Crystal record: AgAuSiSSe2 (P21)

AgAuSiSSe2 was modelled from Cu2SiSSe2 (Cmc21; itself a constructed crystal) by replacing 50% of the Cu by Ag in an ordered pattern, then replacing Cu by Au.

VASP relaxed the cell in HSE06, with PBE PAW potentials (Si, S, Se, Ag, Au), a 520 eV cutoff, Gaussian smearing of 0.02 eV, 25% exact exchange screened at 0.2 1/Å, and energies, forces and stresses corrected to twice the k-points along each axis by r2SCAN's change. A copy was also relaxed with r2SCAN (VASP).

Computing times, on virtual CPUs of a shared Intel Xeon server
Method | k-points | One run
HSE06 (VASP) | 2×2×2 | not given
r2SCAN (VASP) | 4×4×4 | not given
r2SCAN+D3(BJ) (GPAW) | 4×4×4 | 4.5 min on 8 CPUs
SOGGA11-X (VASP) | 2×2×2 | not given
One run is the wall time to compute the 12-atom cell from scratch, at fixed geometry with those k-points, plus any analysis of its bands, orbitals and charges, which differs between methods. Semilocal runs correct the energies, forces and stresses of HSE06 (VASP) for a coarse k-mesh, and a single run's time leaves them out.

An atom moved by 1.9 Å as the cell relaxed, so its bonds may not be those that it was built with. The cell's proportions changed by 45% as it relaxed. The formation energy's elemental references include the S8 molecule. Optical values are for the mean permittivity over polarisations, from direct transitions, broadened by 0.1 eV or more, and lack excitons, local fields and phonons. They have a k-mesh of their own (6×6×6), which can leave them a few per cent off. For HSE06 they come from its own bands, often on a coarser mesh. The onset of absorption is not the band gap. In tests on known crystals, it was typically 23% too low in PBEsol and 8% too low in r2SCAN, but 9% too high with the hybrid HSE06. The HSE06 k-mesh is coarse, which can put its gap about 0.1 eV off. A review of the runs doubts the onset of strong absorption (10 per μm) from SOGGA11-X (VASP), as the result may owe much to the strain of another method's geometry.

The crystal is monoclinic, P21 (No. 4), with a = 7.650 Å, b = 5.925 Å, c = 8.184 Å, β = 113.2°. Its sites are Si 2a (0.001, 0.426, 0.369); S 2a (0.017, 0.291, 0.616); Au 2a (0.241, 0.592, 0.083); Ag 2a (0.204, 0.087, 0.081); Se 2a (0.721, 0.340, 0.139), 2a (0.279, 0.356, 0.339).

Property | Method and value
Band gap (eV) | HSE06 gives 2.80, r2SCAN gives 1.83
Formation energy (eV/atom) | HSE06 gives −0.368, r2SCAN gives −0.345
Volume per atom (Å³) | HSE06 gives 28.42, r2SCAN gives 25.99
Onset of strong absorption (10 per μm), in eV | HSE06 gives 3.63, r2SCAN gives 2.81

In HSE06 the valence edge is mainly Se p, Au d and Ag d. SOGGA11-X typically makes a semiconductor's gap 1.6 eV too wide. The hybrid SOGGA11-X in the program VASP disagrees on the band gap, giving 4.34 eV.

At 0 K, the machine-learned potential PET-MAD-S 1.6+D3(BJ) finds no imaginary vibration in a supercell of 48 atoms.